Relaxed point defects in Ta2W2O11 (R-3m)

Each is one defect in a periodic cell, named by the atoms that it adds and removes. Nearby atoms may have rearranged, and its site needn't be the most stable one. Unless it was free, the lattice is the bulk crystal's, which may come from another functional.

One W vacancy (O44Ta8W7, charge +2, atomic moments summing to 1.7 μB), loosely relaxed in r2SCAN+rVV10:
59
Lattice="-5.644 -3.2586 8.3271 0 6.5172 8.3271 -5.644 3.2586 -8.3271" pbc="T T T"
Ta -5.627 3.221 -5.263
O -7.022 4.033 -4.238
O -8.48 3.233 -1.975
O -4.157 5.517 -1.945
O -5.634 8.07 -1.91
O -7.068 5.507 -1.84
O -9.909 0.684 -1.657
O -1.356 0.671 -1.627
W -8.374 1.585 -1.277
W -2.877 1.637 -1.325
W -5.594 6.359 -1.292
O -8.219 1.631 0.435
O -3.093 1.795 0.375
O -5.541 6.412 0.43
O -6.319 3.957 0.764
O -7.026 3.649 1.702
O -1.53 4.054 1.849
O -4.627 3.647 2.075
O -5.416 3.278 2.929
Ta -8.657 4.998 3.216
Ta -5.621 -0.195 3.284
Ta -2.621 4.957 3.26
O -6.989 0.965 3.908
O -9.843 0.785 4.017
O -4.205 0.864 4.014
O -7.033 5.636 3.981
O -4.214 5.63 4.038
O -5.639 8.093 4.017
O -8.537 3.306 4.08
O -2.69 3.282 4.183
O -5.651 -1.565 4.474
Ta -8.424 1.632 4.987
Ta -5.636 6.449 5.004
Ta -2.793 1.6 5.08
O -8.373 -0.028 6.2
O -7.082 2.377 6.308
O -5.632 4.905 6.313
O -6.977 7.255 6.321
O -4.273 7.299 6.287
O -4.161 2.364 6.371
W -5.632 3.223 6.948
O -5.669 0.007 7.826
O -8.367 4.836 7.847
O -2.895 4.884 7.82
O -5.659 3.233 8.681
W -5.667 0.009 9.55
W -2.87 4.861 9.543
W -8.412 4.808 9.572
O -5.637 -1.695 10.087
O -2.795 3.14 10.112
O -9.887 5.687 10.087
O -1.395 5.717 10.083
O -4.193 0.86 10.17
O -8.484 3.095 10.153
O -4.323 5.731 10.205
O -6.961 5.646 10.268
O -7.001 2.566 12.57
O -4.247 2.596 12.571
Ta -5.642 3.254 13.829

One W vacancy (O44Ta8W7, charge +4), loosely relaxed in r2SCAN+rVV10:
59
Lattice="-5.644 -3.2586 8.3271 0 6.5172 8.3271 -5.644 3.2586 -8.3271" pbc="T T T"
Ta -5.654 3.238 -5.199
O -4.157 0.831 -2.122
O -2.884 3.334 -1.981
O -6.916 0.819 -1.877
O -8.319 3.398 -1.797
O -9.88 0.863 -1.741
O -1.383 0.886 -1.49
O -5.617 8.252 -1.406
W -2.943 1.744 -1.267
W -5.576 6.461 -1.294
W -8.331 1.698 -1.212
O -5.94 4.126 0.157
O -5.599 5.768 0.442
O -8.256 1.683 0.498
O -3.468 1.844 0.537
O -3.931 3.253 1.182
O -6.366 3.586 1.17
O -4.821 3.062 2.029
O -1.436 4.137 2.109
O -2.781 6.393 2.073
Ta -5.674 -0.318 3.261
Ta -8.779 5.035 3.256
Ta -2.666 4.962 3.47
O -7.021 0.84 3.927
O -8.413 3.266 3.874
O -4.372 5.562 4.038
O -9.867 0.783 4.089
O -1.451 0.769 4.1
O -2.953 3.184 4.074
O -7.198 5.688 4.112
O -5.707 8.095 4.065
O -4.289 0.683 4.154
O -1.528 5.645 4.716
Ta -8.391 1.7 4.889
Ta -5.737 6.442 5.029
Ta -2.905 1.564 5.069
O -9.846 2.535 6.175
O -1.347 2.562 6.245
O -7.115 2.398 6.257
O -4.172 2.389 6.42
O -5.655 4.943 6.393
W -5.668 3.235 6.968
O -5.898 0.071 7.933
O -8.552 4.613 7.928
O -2.893 4.889 7.862
O -5.737 3.221 8.694
W -5.678 0.054 9.641
W -8.428 4.78 9.64
W -2.854 4.876 9.58
O -4.133 0.897 10.113
O -6.934 5.706 10.135
O -1.365 5.727 10.069
O -5.644 -1.658 10.164
O -2.822 3.167 10.21
O -9.89 5.654 10.176
O -4.297 5.768 10.231
O -4.449 2.366 12.72
O -5.81 4.747 12.691
Ta -5.679 3.274 13.97

One W vacancy (O44Ta8W7, charge -3, atomic moments summing to 0.8 μB), loosely relaxed in r2SCAN+rVV10:
59
Lattice="-5.644 -3.2586 8.3271 0 6.5172 8.3271 -5.644 3.2586 -8.3271" pbc="T T T"
Ta -5.619 3.242 -5.081
O -5.601 1.615 -4.084
O -7.015 4.037 -4.073
O -4.205 4.048 -4.086
O -7.02 0.769 -1.863
O -8.477 3.307 -1.831
O -2.814 3.291 -1.793
O -4.182 5.649 -1.814
O -7.091 5.692 -1.842
O -4.294 0.793 -1.748
W -8.528 1.587 -1.284
W -2.738 1.571 -1.269
W -5.633 6.595 -1.295
O -8.735 1.454 0.435
O -2.485 1.461 0.44
O -5.649 6.853 0.423
O -6.938 3.927 0.47
O -5.653 1.51 1.751
O -7.167 4.066 1.767
O -4.249 4.138 1.893
O -11.273 1.559 1.981
O -6.983 8.981 1.978
Ta -5.629 0.245 2.943
Ta -3.023 4.756 2.961
Ta -8.364 4.84 3.13
O -9.759 5.706 4.035
O -7.044 0.832 4.206
O -4.196 0.849 4.154
O -8.435 3.247 4.227
O -2.776 3.232 4.179
O -6.944 5.632 4.151
O -4.167 5.727 4.262
Ta -8.415 1.616 5.195
Ta -2.829 1.638 5.153
Ta -5.584 6.483 5.201
O -11.251 4.919 6.232
O -4.178 2.413 6.494
O -5.642 4.936 6.537
O -7.092 2.39 6.552
W -5.626 3.244 7.131
O -5.586 -0.085 7.846
O -8.477 4.907 7.819
O -2.735 4.917 7.834
O -5.58 3.223 8.859
W -5.628 -0.053 9.585
W -8.508 4.898 9.561
W -2.752 4.881 9.575
O -7.105 0.791 10.1
O -8.49 3.212 10.127
O -4.216 5.705 10.148
O -4.185 0.808 10.209
O -2.761 3.187 10.153
O -7.046 5.697 10.18
O -9.942 5.74 10.261
O -6.977 2.429 12.23
O -5.597 4.888 12.291
Ta -5.672 3.292 13.158
O -7.03 4.026 14.55
O -4.268 4.05 14.603

One W vacancy (O44Ta8W7, charge -1, atomic moments summing to 0.9 μB), loosely relaxed in r2SCAN+rVV10:
59
Lattice="-5.644 -3.2586 8.3271 0 6.5172 8.3271 -5.644 3.2586 -8.3271" pbc="T T T"
Ta -5.645 3.26 -5.181
O -7.012 4.043 -4.093
O -2.96 3.379 -1.868
O -4.419 0.84 -1.843
O -8.441 3.316 -1.789
O -7.087 5.646 -1.784
W -2.845 1.629 -1.449
W -8.531 1.585 -1.293
W -5.636 6.595 -1.288
O -2.501 1.454 0.245
O -8.466 1.427 0.422
O -5.478 6.624 0.429
O -7.41 4.259 1.421
O -4.34 -0.468 1.668
O -1.779 4.003 1.659
O -7.023 -0.737 1.892
O -4.512 2.609 1.969
O -5.701 1.989 2.253
O -4.59 3.935 2.306
Ta -8.297 4.785 2.811
Ta -5.598 -0.017 3.187
Ta -2.777 4.864 3.191
O -6.887 5.629 3.927
O -8.311 3.159 3.952
O -9.855 0.811 4.093
O -5.607 8.136 4.103
O -7.022 0.675 4.238
O -4.166 0.768 4.195
O -2.724 3.232 4.203
O -4.092 5.746 4.238
O -9.721 5.617 4.288
Ta -8.448 1.674 5.057
Ta -5.676 6.479 5.051
Ta -2.782 1.611 5.217
O -9.855 2.548 6.278
O -7.152 7.249 6.256
O -7.123 2.416 6.42
O -4.2 2.42 6.438
O -5.685 4.942 6.394
O -4.432 -2.392 6.463
O -0.139 5.03 6.456
W -5.671 3.269 7.031
O -2.811 4.83 7.847
O -5.58 0.034 7.854
O -8.444 4.873 7.862
O -5.712 3.308 8.763
W -5.814 0.005 9.569
W -8.465 4.892 9.593
W -2.907 5.019 9.566
O -5.689 -1.672 10.204
O -8.508 3.203 10.227
O -9.938 5.746 10.152
O -1.398 5.748 10.215
O -3.056 3.417 10.329
O -4.505 0.926 10.351
O -6.869 2.293 12.275
O -5.424 4.817 12.287
Ta -5.489 3.173 13.346
O -7.181 4.129 14.269

One W vacancy (O44Ta8W7, charge +1, atomic moments summing to 0.9 μB), loosely relaxed in r2SCAN+rVV10:
59
Lattice="-5.644 -3.2586 8.3271 0 6.5172 8.3271 -5.644 3.2586 -8.3271" pbc="T T T"
Ta -5.669 3.235 -5.186
O -4.287 4.012 -4.119
O -8.436 3.229 -1.945
O -7.075 5.565 -1.886
O -5.543 8.042 -1.927
O -6.834 0.772 -1.836
O -4.162 5.437 -1.699
O -1.179 0.65 -1.613
W -8.381 1.543 -1.332
W -2.753 1.499 -1.34
W -5.618 6.372 -1.222
O -8.519 1.516 0.384
O -3.053 1.491 0.354
O -5.705 6.493 0.493
O -5.029 3.927 1.179
O -3.784 3.915 1.535
O -9.683 4.052 1.702
O -6.942 -0.653 1.822
O -7.169 3.862 1.921
O -4.305 -0.746 1.991
O -5.947 3.685 2.392
Ta -8.586 4.852 3.192
Ta -2.779 4.895 3.207
Ta -5.696 -0.169 3.311
O -4.414 5.6 3.857
O -7.091 0.946 4.001
O -1.467 0.805 4.085
O -4.316 0.853 4.148
O -5.753 8.098 4.09
O -2.876 3.268 4.198
O -7.191 5.652 4.203
O -5.83 -1.643 4.343
O -8.692 3.27 4.264
O -1.598 5.757 4.374
Ta -5.658 6.449 5.041
Ta -2.854 1.602 5.132
Ta -8.484 1.585 5.152
O -4.081 7.168 6.116
O -8.353 -0.082 6.334
O -5.584 4.878 6.321
O -9.769 7.169 6.263
O -7.091 2.386 6.393
O -4.166 2.319 6.504
W -5.629 3.226 7.023
O -5.772 -0.007 7.875
O -2.918 4.848 7.893
O -8.46 4.861 7.875
O -5.679 3.313 8.752
W -5.59 -0.012 9.591
W -8.395 4.912 9.603
W -2.869 4.893 9.622
O -1.369 5.737 10.122
O -5.598 -1.705 10.18
O -8.333 3.236 10.244
O -9.885 5.688 10.229
O -2.816 3.218 10.259
O -6.94 0.873 10.391
O -4.462 2.403 12.312
Ta -5.664 3.119 13.616

One W vacancy (O44Ta8W7, charge +3, atomic moments summing to 0.8 μB), loosely relaxed in r2SCAN+rVV10:
59
Lattice="-5.644 -3.2586 8.3271 0 6.5172 8.3271 -5.644 3.2586 -8.3271" pbc="T T T"
Ta -5.627 3.217 -5.256
O -6.99 5.715 -2.076
O -2.919 3.331 -1.992
O -4.373 0.8 -1.939
O -8.305 3.345 -1.89
O -1.44 0.787 -1.721
O -9.949 0.875 -1.613
O -5.625 8.224 -1.518
W -8.336 1.658 -1.267
W -2.969 1.688 -1.278
W -5.597 6.444 -1.307
O -8.054 1.672 0.432
O -3.108 1.785 0.432
O -6.285 4.263 0.439
O -5.698 5.992 0.462
O -7.093 4.008 1.289
O -4.319 -0.675 1.778
O -2.826 6.363 1.919
O -4.539 3.542 2.021
O -5.45 3.161 2.734
Ta -5.629 -0.288 3.221
Ta -2.571 4.939 3.314
Ta -8.67 4.99 3.328
O -6.983 5.601 3.95
O -9.854 0.796 4.032
O -7.005 0.793 3.965
O -4.252 0.763 4.047
O -8.41 3.237 4.011
O -5.605 8.083 4.03
O -1.414 0.737 4.059
O -2.801 3.206 4.064
O -4.165 5.614 4.101
O -1.266 5.629 4.388
O -9.845 5.674 4.535
Ta -8.396 1.597 4.976
Ta -2.849 1.567 5.02
Ta -5.623 6.439 5.007
O -7.06 7.23 6.249
O -7.069 2.345 6.303
O -9.824 2.454 6.276
O -5.654 4.884 6.323
O -4.125 2.36 6.365
W -5.619 3.201 6.948
O -8.482 4.705 7.848
O -2.833 4.746 7.846
O -5.597 0.073 7.86
O -5.663 3.232 8.678
W -5.642 0.023 9.581
W -8.418 4.783 9.57
W -2.877 4.87 9.562
O -5.619 -1.693 10.097
O -9.883 5.656 10.098
O -1.366 5.675 10.08
O -7.154 0.823 10.184
O -6.944 5.667 10.162
O -4.189 0.879 10.257
O -2.924 3.212 10.291
O -5.592 4.766 12.631
Ta -5.634 3.283 13.916

One Ta vacancy (O44Ta7W8, charge -3), loosely relaxed in r2SCAN+rVV10:
59
Lattice="-5.644 -3.2586 8.3271 0 6.5172 8.3271 -5.644 3.2586 -8.3271" pbc="T T T"
O -6.691 4.066 -4.035
O -4.909 1.531 -3.827
O -4.299 5.491 -2.362
O -2.859 3.2 -2.151
O -6.997 0.83 -1.951
O -5.569 8.087 -1.897
O -1.331 0.76 -1.841
O -9.89 0.737 -1.655
W -5.611 6.338 -1.451
W -2.805 1.644 -1.263
W -8.407 1.711 -1.276
O -5.461 3.32 -0.469
O -5.368 6.215 0.253
O -8.164 1.94 0.423
O -2.79 2.004 0.419
W -5.588 3.293 1.264
O -7.051 4.19 1.798
O -5.613 1.595 1.86
O -4.224 4.168 2.024
O -7.24 -0.749 2.428
O -3.105 6.85 2.532
Ta -5.529 -0.053 3.132
Ta -8.392 4.954 3.13
O -5.265 8.337 3.094
Ta -2.721 4.982 3.192
O -9.126 0.524 3.586
O -3.838 0.624 3.709
O -2.477 3.264 3.966
O -8.255 3.28 4.077
O -6.867 5.82 4.053
O -5.395 -1.627 4.268
O -6.59 0.978 4.342
O -9.674 5.738 4.321
O -4.141 5.347 4.515
Ta -2.529 1.521 4.834
Ta -8.302 1.566 4.926
Ta -5.543 6.31 5.292
O -4.438 2.265 5.862
O -2.855 0.044 6.268
O -7.162 2.392 6.486
O -1.593 2.433 6.502
O -5.973 4.841 6.558
O -4.254 7.13 6.733
W -5.548 3.08 6.956
O -3.674 4.162 7.472
O -5.54 0.114 7.735
O -5.42 2.68 8.69
O -1.951 5.741 8.952
W -3.27 4.658 9.132
O -9.539 5.782 9.176
W -5.693 0.453 9.45
O -4.672 5.549 9.86
O -7.27 1.312 9.955
O -5.871 -1.092 10.161
O -2.741 3.306 10.225
O -4.122 0.988 10.302
W -9.102 5.419 10.781
O -6.874 2.473 12.512
Ta -5.517 3.272 13.583

One Ta vacancy (O44Ta7W8, charge +1), loosely relaxed in r2SCAN+rVV10:
59
Lattice="-5.644 -3.2586 8.3271 0 6.5172 8.3271 -5.644 3.2586 -8.3271" pbc="T T T"
O -8.206 3.322 -2.258
O -4.207 0.897 -2.212
O -5.641 8.297 -1.854
O -9.74 0.84 -1.826
W -8.177 1.677 -1.498
W -2.819 1.749 -1.438
W -5.669 6.597 -1.272
O -5.53 3.344 -0.493
O -7.972 1.795 0.203
O -2.989 1.747 0.278
O -5.637 6.482 0.458
O -10.94 1.49 1.197
W -5.506 3.303 1.237
O -3.973 4.079 1.824
O -6.133 8.373 1.793
O -1.295 -0.44 1.858
O -5.629 1.617 1.857
O -6.958 4.132 1.91
O -2.583 -0.807 2.303
O -1.104 3.678 2.263
O -9.748 3.747 2.382
W -11.025 2.424 2.602
O -7.575 -0.676 2.736
Ta -2.485 4.82 3.025
Ta -8.361 4.961 3.139
Ta -5.646 0.174 3.269
O -4.77 8.078 3.319
O -6.868 6.12 3.671
O -1.064 1.501 3.769
O -9.719 1.562 3.807
O -3.985 0.877 3.868
O -3.966 5.717 3.982
O -9.688 5.924 4.157
O -5.474 -1.413 4.343
O -6.802 1.232 4.343
O -2.83 3.452 4.287
O -8.071 3.657 4.492
Ta -5.401 6.59 4.722
Ta -2.579 1.681 4.894
Ta -8.422 1.878 5.132
O -5.618 4.863 5.839
O -6.803 7.328 6.045
O -4.305 2.254 6.132
O -8.493 0.162 6.196
O -6.931 -2.332 6.444
O -9.835 2.548 6.41
O -1.494 2.501 6.433
O -7.124 2.504 6.718
W -5.562 3.32 6.743
O -2.892 5.094 7.907
O -5.214 3.602 8.493
O -9.296 5.493 8.905
W -3.689 4.564 9.336
O -2.998 3.016 9.918
O -8.247 3.214 10.113
O -4.987 5.623 10.051
W -8.914 4.854 10.439
O -6.832 2.568 12.393
Ta -5.497 3.394 13.501

One Ta vacancy (O44Ta7W8, charge +3), loosely relaxed in r2SCAN+rVV10:
59
Lattice="-5.644 -3.2586 8.3271 0 6.5172 8.3271 -5.644 3.2586 -8.3271" pbc="T T T"
O -3.993 2.862 -5.147
O -6.26 2.544 -5.016
O -5.289 3.512 -5.034
O -7.042 1.005 -2.53
O -3.261 3.202 -2.545
O -6.84 5.483 -2.492
O -1.521 0.896 -1.92
O -5.692 8.145 -1.871
O -9.925 0.813 -1.759
W -3.063 1.707 -1.481
W -8.372 1.67 -1.436
W -5.628 6.409 -1.436
O -5.6 3.339 -0.384
O -7.95 1.482 0.213
O -2.895 2.19 0.159
O -6.018 6.291 0.235
W -5.686 3.261 1.341
O -9.467 -0.557 1.745
O -5.412 1.575 1.926
O -7.266 3.918 1.948
O -2.912 6.496 1.947
O -6.498 8.756 1.85
O -6.701 -0.729 2.009
O -4.364 4.227 2.092
O -8.422 6.38 2.075
O -3.825 -0.698 2.21
O -1.689 3.835 2.379
Ta -8.616 4.726 3.209
Ta -5.426 0.082 3.276
Ta -2.985 5.026 3.345
O -8.957 2.907 3.926
O -4.457 6.07 4.149
O -1.506 5.86 4.228
O -5.47 -1.556 4.284
O -6.857 0.939 4.251
O -4.07 1.026 4.336
O -9.937 5.641 4.254
O -7.153 5.187 4.407
O -3.257 3.624 4.687
Ta -8.315 1.705 5.18
Ta -5.788 6.068 5.436
Ta -3.097 1.979 5.604
O -7.143 2.766 6.208
O -2.869 0.176 6.552
O -9.679 2.392 6.558
O -4.503 7.153 6.636
O -5.528 4.658 6.651
O -4.087 2.507 7.154
W -5.834 2.995 7.463
O -6.205 1.102 7.891
O -8.262 4.986 7.875
O -2.738 4.875 8.089
O -6.224 3.589 9.065
O -5.72 -1.4 9.292
W -5.976 0.258 9.537
W -8.034 4.823 9.575
W -2.564 4.803 9.789
O -4.462 0.943 10.212
Ta -5.664 3.312 13.559

One Ta vacancy (O44Ta7W8, charge +2, atomic moments summing to 0.9 μB), loosely relaxed in r2SCAN+rVV10:
59
Lattice="-5.644 -3.2586 8.3271 0 6.5172 8.3271 -5.644 3.2586 -8.3271" pbc="T T T"
O -3.925 2.3 -4.391
O -4.425 5.524 -2.382
O -4.188 0.944 -2.066
W -5.815 6.379 -1.561
W -8.408 1.546 -1.437
W -2.719 1.782 -1.404
O -5.631 3.211 -0.573
O -5.7 6.23 0.145
O -8.349 1.606 0.283
O -2.764 1.674 0.317
W -5.702 3.229 1.149
O -5.897 1.538 1.747
O -7.088 4.255 1.706
O -4.176 3.906 1.83
O -3.116 6.337 1.914
O -8.195 6.931 2.171
O -1.652 0.131 2.473
Ta -5.9 -0.074 2.985
O -10.838 2.013 3.11
Ta -2.78 4.701 3.076
Ta -8.282 5.097 3.072
O -9.66 1.33 3.272
O -4.925 7.798 3.614
O -2.597 2.917 3.802
O -1.937 -0.051 3.901
O -4.547 0.865 3.997
O -7.267 0.744 4.077
O -8.261 3.426 4.083
O -9.797 5.693 4.059
O -6.79 5.734 4.07
O -4.075 5.274 4.354
Ta -2.976 1.407 4.874
Ta -8.364 1.85 5.119
Ta -5.413 6.359 5.219
O -1.632 2.281 6.168
O -4.264 2.37 6.187
O -6.896 7.322 6.202
O -6.941 -2.354 6.264
O -2.926 -0.033 6.252
O -0.12 4.854 6.281
O -9.834 7.117 6.346
O -8.399 0.251 6.425
O -7.171 2.638 6.433
O -5.481 5.042 6.656
W -5.56 3.258 7.02
O -5.396 -0.637 8.244
O -2.339 5.303 8.239
O -5.454 3.041 8.71
O -10.018 5.48 9.197
W -5.392 -0.068 9.858
W -2.735 5.36 9.898
O -4.032 1.054 10.04
O -4.475 5.786 10.001
O -6.929 0.785 10.084
O -7.458 5.6 10.329
W -9.108 4.842 10.483
O -7.011 2.358 12.327
O -5.635 4.834 12.319
Ta -5.624 3.212 13.349

One Ta vacancy (O44Ta7W8, atomic moments summing to 0.8 μB), loosely relaxed in r2SCAN+rVV10:
59
Lattice="-5.644 -3.2586 8.3271 0 6.5172 8.3271 -5.644 3.2586 -8.3271" pbc="T T T"
O -3.897 3.607 -3.672
O -6.708 5.331 -2.766
O -4.072 0.862 -2.122
O -5.688 7.984 -1.989
W -8.306 1.665 -1.571
O -4.044 5.559 -1.55
W -5.728 6.234 -1.554
W -2.721 1.56 -1.161
O -5.81 3.159 -0.518
O -6.371 6.06 0.026
O -8.366 1.866 0.137
O -3.152 1.467 0.503
W -5.731 3.151 1.213
O -4.24 4.034 1.731
O -5.881 1.467 1.841
O -7.143 3.973 1.962
O -9.853 3.898 2.083
O -8.334 6.358 2.107
O -3.191 6.62 2.099
O -7.707 -0.708 2.439
W -3.78 8.325 2.405
Ta -2.759 4.842 2.95
O -2.241 -1.067 3.075
Ta -5.951 -0.097 3.148
O -1.775 0.293 3.183
O -9.796 0.478 3.337
Ta -8.45 4.74 3.3
O -2.481 3.003 3.478
O -5.046 7.712 3.684
O -4.367 0.769 3.938
O -1.405 5.616 4.091
O -4.13 5.252 4.203
O -6.947 5.513 4.242
O -9.869 5.641 4.197
O -8.526 3.163 4.416
O -6.923 0.928 4.478
Ta -2.716 1.419 4.482
Ta -5.449 6.374 5.039
Ta -8.124 1.769 5.641
O -3.783 2.698 5.849
O -2.722 0.019 5.956
O -6.808 7.29 6.238
O -9.777 7.248 6.307
O -5.326 4.887 6.453
O -1.249 7.17 6.599
O -6.863 2.739 6.688
O -8.151 0.066 6.787
W -5.049 3.189 6.989
O -5.078 1.163 7.595
O -2.338 5.314 8.47
O -4.443 3.536 8.623
O -5.937 -1.174 8.934
W -5.541 0.472 9.195
O -10.207 5.486 9.288
O -7.023 1.336 9.79
W -3.166 4.743 9.854
O -4.757 5.61 10.112
O -5.768 4.818 12.527
Ta -5.677 3.165 13.503

One Ta vacancy (O44Ta7W8, charge -1), loosely relaxed in r2SCAN+rVV10:
59
Lattice="-5.644 -3.2586 8.3271 0 6.5172 8.3271 -5.644 3.2586 -8.3271" pbc="T T T"
O -4.725 2.271 -4.735
O -4.69 3.647 -4.261
O -4.373 5.58 -2.333
O -2.922 3.35 -2.171
O -7.245 0.848 -2.124
O -4.472 0.854 -1.924
O -1.529 0.789 -1.838
O -5.776 8.103 -1.769
O -10.071 0.732 -1.674
W -2.987 1.746 -1.38
W -5.725 6.333 -1.428
W -8.572 1.639 -1.185
O -5.667 3.22 -0.451
O -3.022 1.94 0.329
O -5.516 6.1 0.267
O -8.136 1.559 0.473
W -5.678 3.27 1.283
O -1.278 -0.551 1.42
O -5.631 1.594 1.944
O -4.204 4.102 1.901
O -7.121 4.179 1.878
O -2.782 6.419 2.046
O -3.882 -0.619 2.405
O -8.082 6.916 2.665
W -2.121 -1.059 2.801
Ta -5.686 -0.13 3.079
Ta -8.552 4.948 3.147
Ta -2.863 4.823 3.25
O -8.91 3.11 3.648
O -7.479 0.479 3.651
O -6.003 8.114 3.97
O -2.169 0.318 4.138
O -2.952 3.114 4.131
O -4.305 5.661 4.227
O -9.945 5.632 4.308
O -1.499 5.583 4.35
O -4.758 0.879 4.423
O -7.087 5.312 4.357
Ta -8.742 1.456 4.627
Ta -3.172 1.572 5.223
Ta -5.744 6.237 5.317
O -7.195 2.392 5.583
O -1.617 2.298 6.35
O -4.441 2.611 6.414
O -5.681 4.842 6.566
O -3.159 0.115 6.697
W -6.149 2.987 6.951
O -6.201 1.012 7.477
O -7.921 3.979 7.454
O -6.069 3.035 8.802
O -5.172 -0.821 9.146
W -5.649 0.82 9.231
W -7.935 4.471 9.222
O -9.271 5.527 9.229
O -6.546 5.503 9.835
O -4.117 1.61 9.908
O -7.029 0.821 10.394
O -5.759 4.789 12.513
Ta -5.72 3.214 13.61

One Ta vacancy (O44Ta7W8, charge -2, atomic moments summing to 0.8 μB), loosely relaxed in r2SCAN+rVV10:
59
Lattice="-5.644 -3.2586 8.3271 0 6.5172 8.3271 -5.644 3.2586 -8.3271" pbc="T T T"
O -5.046 1.929 -4.17
O -3.764 2.215 -3.886
O -7.046 0.932 -2.344
O -3.287 3.571 -1.879
O -4.412 6.111 -1.895
W -8.368 1.833 -1.53
W -3.125 1.781 -1.499
W -5.892 6.802 -1.175
O -5.83 3.212 -0.516
O -8.247 1.67 0.182
O -3.042 1.728 0.216
O -5.903 6.181 0.454
W -5.738 3.448 1.2
O -4.512 -0.601 1.682
O -4.152 4.212 1.662
O -7.236 -0.589 1.882
O -7.274 4.137 1.85
O -5.712 1.827 1.954
O -1.338 3.697 2.337
O -10.005 3.711 2.499
Ta -2.728 4.92 2.958
Ta -5.742 0.084 3.076
Ta -8.618 4.906 3.195
O -4.185 6.014 3.701
O -1.428 1.575 3.835
O -7.063 5.995 3.791
O -5.706 -1.542 4.031
O -4.253 0.85 4.046
O -10.039 1.637 3.999
O -7.18 0.922 4.187
O -3.267 3.533 4.176
O -8.15 3.549 4.494
Ta -5.598 6.517 4.82
Ta -2.933 1.853 4.985
Ta -8.537 1.8 5.169
O -5.518 4.835 5.773
O -7.189 -2.111 6.237
O -1.571 2.753 6.239
O -4.318 -2.105 6.32
O -2.704 0.308 6.286
O -4.411 2.435 6.32
O -4.462 7.147 6.435
O -0.102 5.33 6.649
O -7.158 2.25 6.672
W -5.797 3.428 6.915
O -7.497 4.73 7.47
O -2.38 4.784 8.03
O -5.328 3.704 8.571
O -9.755 5.189 9.046
W -8.105 4.736 9.153
W -3.094 4.764 9.646
O -5.587 -1.841 9.688
O -8.022 3.064 9.871
O -3.309 3.018 10.146
O -1.881 5.31 10.724
W -5.677 -0.882 11.081
O -7.085 2.505 12.485
O -4.264 2.539 12.653
Ta -5.739 3.386 13.514
